Relaxed structures: P63/m AcBr3(11-20) on P3221 SiO2(01-11)

1 cell of AcBr3(11-20) on 2 of SiO2(01-11), with [0001] along [2-1-10]; the film is strained by +3.6% and −2.3% in the plane and −1.8% along its normal. The learned potential PET-MAD placed the film on the substrate, for up to three pairs of terminations. DFT then relaxed up to 6 Å on each side of the interface, with the rest of the substrate held and the rest of the film rigid, and the same atoms of each slab alone.

The interface (10 Ac, 30 Br, 72 O and 36 Si atoms), relaxed in r2SCAN+rVV10:
148
Lattice="4.874 0 0 0 13.6808 0 0 0 53.76" pbc="T T F"
O 3.545 5.478 7.243
O 1.108 12.318 7.243
O 1.809 3.472 8.042
O 4.245 10.313 8.042
Si 2.731 4.816 8.357
Si 0.294 11.656 8.357
O 4.761 1.616 8.507
O 2.324 8.456 8.507
Si 1.31 2.265 8.927
Si 3.747 9.106 8.927
O 2.303 0.99 9.056
O 1.646 5.864 9.146
O 4.74 7.83 9.056
O 4.083 12.705 9.146
Si 3.807 0.562 9.212
Si 1.37 7.403 9.212
O 3.58 4.306 9.715
O 1.143 11.146 9.715
O 1.1 2.708 10.488
O 3.537 9.549 10.488
O 4.152 0.84 11.158
Si 3.594 4.703 11.246
O 1.715 7.68 11.158
Si 1.157 11.543 11.246
O 4.586 5.973 11.53
O 2.149 12.813 11.53
Si 0.173 2.236 11.68
Si 2.61 9.077 11.68
O 2.179 5.136 11.881
O 4.616 11.976 11.881
O 4.017 3.386 12.109
Si 1.16 6.329 12.1
O 1.58 10.226 12.109
Si 3.597 13.17 12.1
O 1.107 1.922 12.936
O 3.544 8.762 12.936
O 1.107 6.646 13.676
O 3.544 13.487 13.676
Si 1.132 2.183 14.531
Si 3.569 9.024 14.531
O 4.112 5.115 14.679
O 1.675 11.955 14.679
O 2.092 3.444 14.852
O 4.529 10.285 14.852
Si 0.173 6.402 14.967
Si 2.61 13.242 14.967
O 4.529 2.519 15.082
O 2.092 9.36 15.082
O 1.675 0.849 15.254
O 4.112 7.689 15.254
Si 3.569 3.78 15.402
Si 1.132 10.621 15.402
O 1.107 6.158 16.257
O 3.544 12.998 16.257
O 3.544 4.042 16.998
O 1.107 10.882 16.998
Si 1.132 6.419 17.853
Si 3.569 13.259 17.853
O 1.675 2.51 18.001
O 4.112 9.351 18.001
O 4.529 0.84 18.173
O 2.092 7.68 18.173
Si 2.61 3.797 18.288
Si 0.173 10.638 18.288
O 4.529 6.755 18.403
O 2.092 13.595 18.403
O 1.675 5.085 18.575
O 4.112 11.925 18.575
Si 1.132 1.176 18.724
Si 3.569 8.016 18.724
O 3.544 3.553 19.579
O 1.107 10.393 19.579
O 1.107 1.437 20.319
O 3.544 8.277 20.319
Si 3.546 3.783 21.185
Si 1.184 10.65 21.183
O 1.573 6.698 21.267
O 4.181 13.55 21.434
Si 2.549 7.953 21.53
Si 0.207 1.193 21.645
O 4.497 5.026 21.568
O 2.182 11.87 21.551
O 2.061 4.114 21.717
O 4.602 10.977 21.783
O 4.088 2.443 21.898
O 1.686 9.277 21.888
Si 1.109 5.372 22.086
Si 3.639 12.218 22.17
O 3.54 7.567 22.726
O 1.157 1.029 22.942
O 1.176 5.633 23.684
O 3.637 12.459 23.776
Si 3.568 8.007 24.256
O 4.473 9.354 24.359
O 1.594 11.106 24.427
Si 1.223 1.235 24.546
O 2.072 8.432 24.706
O 4.183 4.202 24.771
O 2.184 2.504 24.871
Si 1.076 9.677 24.858
Si 0.273 5.5 25.043
O 4.633 1.597 25.147
O 4.171 6.803 25.087
Si 2.644 12.227 25.062
O 1.784 13.596 25.26
Si 3.651 2.847 25.419
O 1.025 5.408 26.437
O 3.249 11.724 26.444
Br 0.846 9.7 27.077
Br 3.502 3.116 27.654
Br 3.301 7.585 27.804
Ac 0.898 5.923 28.702
Ac 3.283 10.805 28.67
Br 0.861 12.71 29.387
Br 0.868 8.959 30.174
Br 0.911 3.352 30.552
Br 3.331 6.073 30.825
Br 3.323 0.809 31.459
Br 3.314 10.945 31.88
Ac 3.326 3.678 32.737
Ac 0.884 12.77 32.742
Br 0.888 5.65 33.548
Br 0.885 2.006 34.017
Br 0.886 10.188 34.601
Br 3.321 13.103 34.845
Br 3.321 7.599 35.428
Br 3.321 3.953 35.898
Ac 0.884 5.93 36.712
Ac 3.326 10.519 36.707
Br 0.888 12.491 37.518
Br 0.885 8.847 37.987
Br 0.886 3.348 38.57
Br 3.321 6.263 38.814
Br 3.321 0.759 39.398
Br 3.321 10.793 39.867
Ac 3.326 3.678 40.676
Ac 0.884 12.77 40.681
Br 0.892 5.64 41.428
Br 0.888 1.996 41.967
Br 0.886 10.118 42.436
Br 3.326 13.092 42.764
Br 3.322 7.597 43.204
Br 3.323 3.919 43.837
Ac 3.318 10.499 44.493
Ac 0.876 6 44.575
Br 0.887 12.298 45.525
Br 0.881 8.819 45.925
Br 3.317 5.981 46.635

The strained slab of P63/m AcBr3(11-20) alone (10 Ac and 30 Br atoms), relaxed in r2SCAN+rVV10:
40
Lattice="4.874 0 0 0 13.6808 0 0 0 33.6" pbc="T T F"
Br 0.878 10.495 6.816
Br 3.316 7.595 7.488
Br 3.317 4.118 7.84
Ac 3.315 10.411 8.815
Ac 0.88 5.836 8.872
Br 0.878 12.45 9.69
Br 0.879 8.729 10.122
Br 0.881 3.332 10.703
Br 3.317 6.164 10.969
Br 3.316 0.735 11.567
Br 3.315 10.761 11.976
Ac 3.319 3.617 12.829
Ac 0.878 12.709 12.834
Br 0.882 5.589 13.64
Br 0.879 1.945 14.109
Br 0.88 10.127 14.692
Br 3.315 13.042 14.937
Br 3.315 7.538 15.52
Br 3.315 3.891 15.99
Ac 0.878 5.869 16.803
Ac 3.319 10.457 16.798
Br 0.882 12.429 17.61
Br 0.879 8.785 18.078
Br 0.88 3.286 18.662
Br 3.315 6.202 18.906
Br 3.315 0.697 19.489
Br 3.315 10.732 19.959
Ac 3.319 3.617 20.768
Ac 0.878 12.709 20.773
Br 0.886 5.578 21.52
Br 0.881 1.935 22.059
Br 0.88 10.056 22.528
Br 3.319 13.031 22.856
Br 3.316 7.536 23.296
Br 3.317 3.857 23.929
Ac 3.312 10.438 24.585
Ac 0.87 5.938 24.667
Br 0.88 12.236 25.616
Br 0.875 8.757 26.016
Br 3.311 5.919 26.726
